Relaxed surfaces of LaIr2O6 (P-31m)

Miller indices refer to the conventional cell with roughly a = 5.3 Å, c = 5.1 Å. A slab's termination, or an adsorbate's site, needn't be the most stable one. Unless it was free, the lattice is the bulk crystal's, which may come from another functional.

A (0001) slab with O added as an adsorbate (8 Ir, 4 La and 25 O atoms, net moment 2.8 μB), relaxed in RPBE with the first 25 atoms held:
37
Lattice="5.3381 0 0 0 9.2459 0 0 0 26.0131" pbc="T T F"
La 5.326 0 7.175
O 3.289 0 8.005
O 1.01 1.753 7.996
O 1.01 7.493 7.996
O 3.755 2.732 8.078
O 0.537 4.623 8.072
O 3.755 6.514 8.078
Ir 0.001 3.115 9.137
Ir 0.001 6.131 9.137
Ir 2.665 1.577 9.166
Ir 2.665 7.669 9.166
O 1.953 0 10.236
O 4.362 1.691 10.236
O 1.693 2.932 10.236
O 4.622 4.623 10.236
O 1.693 6.314 10.236
O 4.362 7.555 10.236
La 0 0 11.757
La 2.669 4.623 11.757
O 3.386 0 13.277
O 0.976 1.691 13.277
O 3.645 2.932 13.277
O 0.716 4.623 13.277
O 3.645 6.314 13.277
O 0.976 7.555 13.277
Ir 2.663 1.531 14.377
Ir 5.328 3.076 14.365
Ir 5.328 6.171 14.366
Ir 2.663 7.715 14.378
O 2.105 0 15.389
O 4.28 1.838 15.396
O 1.655 2.887 15.411
O 4.711 4.623 15.398
O 1.656 6.357 15.413
O 4.282 7.413 15.395
La 2.443 4.616 17.147
O 0.965 4.604 18.338

A (0001) slab with CO added as an adsorbate (1 C, 8 Ir, 4 La and 25 O atoms, net moment 2.3 μB), relaxed in RPBE with the first 25 atoms held:
38
Lattice="5.3381 0 0 0 9.2459 0 0 0 26.0131" pbc="T T F"
La 5.326 0 7.175
O 3.289 0 8.005
O 1.01 1.753 7.996
O 1.01 7.493 7.996
O 3.755 2.732 8.078
O 0.537 4.623 8.072
O 3.755 6.514 8.078
Ir 0.001 3.115 9.137
Ir 0.001 6.131 9.137
Ir 2.665 1.577 9.166
Ir 2.665 7.669 9.166
O 1.953 0 10.236
O 4.362 1.691 10.236
O 1.693 2.932 10.236
O 4.622 4.623 10.236
O 1.693 6.314 10.236
O 4.362 7.555 10.236
La 0 0 11.757
La 2.669 4.623 11.757
O 3.386 0 13.277
O 0.976 1.691 13.277
O 3.645 2.932 13.277
O 0.716 4.623 13.277
O 3.645 6.314 13.277
O 0.976 7.555 13.277
Ir 0.005 6.201 14.349
Ir 2.665 1.507 14.378
Ir 0.003 3.048 14.351
Ir 2.668 7.738 14.375
O 4.241 1.902 15.443
O 4.255 7.363 15.433
O 2.129 9.244 15.442
O 1.637 2.84 15.525
O 4.747 4.627 15.517
O 1.667 6.366 15.501
La 2.688 4.604 16.335
C 2.106 6.16 18.873
O 1.814 6.946 19.646

A (0001) slab with CO added as an adsorbate (1 C, 8 Ir, 4 La and 25 O atoms, net moment 0.8 μB), relaxed in RPBE with the first 25 atoms held:
38
Lattice="5.3381 0 0 0 9.2459 0 0 0 26.0131" pbc="T T F"
La 5.326 0 7.175
O 3.289 0 8.005
O 1.01 1.753 7.996
O 1.01 7.493 7.996
O 3.755 2.732 8.078
O 0.537 4.623 8.072
O 3.755 6.514 8.078
Ir 0.001 3.115 9.137
Ir 0.001 6.131 9.137
Ir 2.665 1.577 9.166
Ir 2.665 7.669 9.166
O 1.953 0 10.236
O 4.362 1.691 10.236
O 1.693 2.932 10.236
O 4.622 4.623 10.236
O 1.693 6.314 10.236
O 4.362 7.555 10.236
La 0 0 11.757
La 2.669 4.623 11.757
O 3.386 0 13.277
O 0.976 1.691 13.277
O 3.645 2.932 13.277
O 0.716 4.623 13.277
O 3.645 6.314 13.277
O 0.976 7.555 13.277
Ir 5.303 3.06 14.282
Ir 2.712 1.573 14.408
Ir 0.016 6.195 14.35
Ir 2.736 7.738 14.354
O 1.711 6.324 15.443
O 4.279 7.367 15.431
O 1.643 2.964 15.462
O 4.649 4.593 15.487
O 1.993 0.049 15.649
O 3.755 1.266 16.24
La 2.673 4.634 16.454
C 2.92 0.335 16.683
O 2.882 9.063 17.779

A (0001) slab (8 Ir, 4 La and 24 O atoms, net moment 2.6 μB), relaxed in RPBE with the first 25 atoms held:
36
Lattice="5.3381 0 0 0 9.2459 0 0 0 26.0131" pbc="T T F"
La 5.326 0 7.175
O 3.289 0 8.005
O 1.01 1.753 7.996
O 1.01 7.493 7.996
O 3.755 2.732 8.078
O 0.537 4.623 8.072
O 3.755 6.514 8.078
Ir 0.001 3.115 9.137
Ir 0.001 6.131 9.137
Ir 2.665 1.577 9.166
Ir 2.665 7.669 9.166
O 1.953 0 10.236
O 4.362 1.691 10.236
O 1.693 2.932 10.236
O 4.622 4.623 10.236
O 1.693 6.314 10.236
O 4.362 7.555 10.236
La 0 0 11.757
La 2.669 4.623 11.757
O 3.386 0 13.277
O 0.976 1.691 13.277
O 3.645 2.932 13.277
O 0.716 4.623 13.277
O 3.645 6.314 13.277
O 0.976 7.555 13.277
Ir 0.003 3.046 14.346
Ir 0.003 6.2 14.346
Ir 2.667 1.507 14.376
Ir 2.667 7.739 14.377
O 2.124 0 15.44
O 4.254 1.886 15.434
O 4.254 7.361 15.433
O 1.659 2.874 15.517
O 4.714 4.623 15.508
O 1.659 6.371 15.516
La 2.681 4.623 16.343

A (0001) slab (8 Ir, 4 La and 24 O atoms), relaxed in r2SCAN with the first 14 atoms held:
36
Lattice="5.2636 0 0 0 9.1168 0 0 0 25.8648" pbc="T T F"
O 1.928 0 10.177
O 4.3 1.67 10.177
O 1.668 2.889 10.177
O 4.56 4.558 10.177
O 1.668 6.228 10.177
O 4.3 7.447 10.177
La 0 0 11.674
La 2.632 4.558 11.674
O 3.335 0 13.17
O 0.964 1.67 13.17
O 3.596 2.889 13.17
O 0.704 4.558 13.17
O 3.596 6.228 13.17
O 0.964 7.447 13.17
La 5.239 9.071 7.107
O 3.228 0.015 7.953
O 0.969 1.685 7.986
O 3.713 6.421 8.04
O 1.021 7.383 7.951
O 3.61 2.825 8.065
O 0.607 4.531 8.088
Ir 2.629 1.557 9.124
Ir 5.251 3.052 9.094
Ir 0.021 6.035 9.084
Ir 2.637 7.571 9.119
Ir 5.255 3.007 14.226
Ir 0.007 6.11 14.225
Ir 2.615 1.47 14.261
Ir 2.647 7.602 14.255
O 4.173 1.866 15.315
O 4.289 7.371 15.283
O 2.019 9.08 15.258
O 1.608 2.814 15.391
O 4.671 4.565 15.394
O 1.669 6.234 15.361
La 2.66 4.494 16.239

A (0001) slab with H added as an adsorbate (1 H, 8 Ir, 4 La and 24 O atoms, net moment 1 μB), relaxed in r2SCAN with the first 11 atoms held:
37
Lattice="5.2636 0 0 0 9.1168 0 0 0 25.8648" pbc="T T F"
La 5.239 9.071 7.117
O 3.228 0.015 7.963
O 0.969 1.685 7.995
O 3.713 6.421 8.05
O 1.021 7.383 7.96
O 3.61 2.825 8.074
O 0.607 4.531 8.097
Ir 2.629 1.557 9.134
Ir 5.251 3.052 9.103
Ir 0.021 6.035 9.094
Ir 2.637 7.571 9.129
O 4.33 1.634 10.131
O 4.361 7.534 10.123
O 1.858 9.101 10.068
O 1.665 2.898 10.228
O 4.551 4.55 10.238
O 1.624 6.284 10.241
La 2.583 4.564 11.654
La 0.057 9.059 11.719
O 3.301 9.102 12.944
O 0.806 1.565 13.25
O 0.846 7.492 13.251
O 3.374 2.967 13.47
O 0.857 4.54 13.527
O 3.412 6.139 13.468
Ir 2.561 1.311 14.292
Ir 2.584 7.768 14.296
Ir 5.217 2.91 14.431
Ir 5.244 6.163 14.443
O 4.27 7.532 15.339
O 4.224 1.569 15.356
H 0.724 9.082 15.386
O 1.588 2.536 15.476
La 2.625 4.524 15.488
O 1.624 6.531 15.482
O 1.698 9.093 15.516
O 4.89 4.541 15.676

A (0001) slab with H added as an adsorbate (1 H, 8 Ir, 4 La and 24 O atoms, net moment 1 μB), relaxed in r2SCAN with the first 11 atoms held:
37
Lattice="5.2636 0 0 0 9.1168 0 0 0 25.8648" pbc="T T F"
La 5.239 9.071 7.117
O 3.228 0.015 7.963
O 0.969 1.685 7.995
O 3.713 6.421 8.05
O 1.021 7.383 7.96
O 3.61 2.825 8.074
O 0.607 4.531 8.097
Ir 2.629 1.557 9.134
Ir 5.251 3.052 9.103
Ir 0.021 6.035 9.094
Ir 2.637 7.571 9.129
O 4.327 1.638 10.132
O 4.357 7.531 10.128
O 1.867 9.102 10.075
O 1.665 2.9 10.226
O 4.546 4.55 10.238
O 1.622 6.286 10.24
La 2.584 4.57 11.671
La 0.061 9.063 11.697
O 3.327 9.112 12.959
O 0.825 1.618 13.204
O 0.825 7.535 13.258
O 3.326 3.009 13.492
O 0.794 4.546 13.529
O 3.357 6.107 13.505
Ir 2.519 1.294 14.294
Ir 2.52 7.802 14.287
Ir 5.185 2.9 14.418
Ir 5.222 6.122 14.417
O 4.204 1.517 15.31
O 4.269 7.673 15.38
H 4.796 8.497 15.356
O 1.741 9.104 15.442
O 1.557 2.527 15.476
La 2.592 4.538 15.493
O 1.567 6.551 15.472
O 4.85 4.5 15.671

A (0001) slab with H added as an adsorbate (1 H, 8 Ir, 4 La and 24 O atoms, net moment 1 μB), relaxed in r2SCAN with the first 11 atoms held:
37
Lattice="5.2636 0 0 0 9.1168 0 0 0 25.8648" pbc="T T F"
La 5.239 9.071 7.117
O 3.228 0.015 7.963
O 0.969 1.685 7.995
O 3.713 6.421 8.05
O 1.021 7.383 7.96
O 3.61 2.825 8.074
O 0.607 4.531 8.097
Ir 2.629 1.557 9.134
Ir 5.251 3.052 9.103
Ir 0.021 6.035 9.094
Ir 2.637 7.571 9.129
O 4.326 1.63 10.139
O 4.363 7.538 10.133
O 1.848 9.107 10.072
O 1.66 2.894 10.219
O 4.566 4.549 10.228
O 1.624 6.28 10.228
La 2.61 4.585 11.639
La 0.025 9.051 11.732
O 3.291 9.092 12.995
O 0.894 1.715 13.151
O 0.946 7.38 13.164
O 3.465 3.139 13.443
O 0.911 4.587 13.546
O 3.484 5.95 13.451
Ir 2.531 1.469 14.185
Ir 2.604 7.648 14.251
Ir 0.012 3.04 14.395
Ir 0.015 6.144 14.445
O 1.904 0.011 15.153
H 4.743 0.672 15.275
O 4.254 1.513 15.304
O 4.249 7.55 15.255
O 1.549 2.587 15.488
La 2.673 4.562 15.465
O 1.579 6.555 15.536
O 4.927 4.588 15.733

A (0001) slab (8 Ir, 4 La and 24 O atoms, net moment 2 μB), relaxed in r2SCAN with the first 11 atoms held:
36
Lattice="5.2636 0 0 0 9.1168 0 0 0 25.8648" pbc="T T F"
La 5.239 9.071 7.117
O 3.228 0.015 7.963
O 0.969 1.685 7.995
O 3.713 6.421 8.05
O 1.021 7.383 7.96
O 3.61 2.825 8.074
O 0.607 4.531 8.097
Ir 2.629 1.557 9.134
Ir 5.251 3.052 9.103
Ir 0.021 6.035 9.094
Ir 2.637 7.571 9.129
O 4.327 1.628 10.142
O 4.365 7.545 10.138
O 1.841 9.106 10.076
O 1.656 2.888 10.216
O 4.575 4.55 10.224
O 1.62 6.285 10.225
La 2.611 4.579 11.629
La 0.027 9.057 11.738
O 3.243 9.108 13.004
O 0.93 1.708 13.15
O 0.959 7.379 13.167
O 3.469 3.103 13.385
O 3.489 5.9 13.43
O 0.946 4.552 13.511
Ir 2.604 1.45 14.226
Ir 2.608 7.611 14.245
Ir 0.01 2.971 14.363
Ir 0.025 6.083 14.401
O 4.246 7.445 15.233
O 2.016 9.088 15.196
O 4.177 1.73 15.271
O 1.561 2.527 15.493
La 2.663 4.513 15.477
O 1.577 6.488 15.518
O 4.939 4.513 15.659
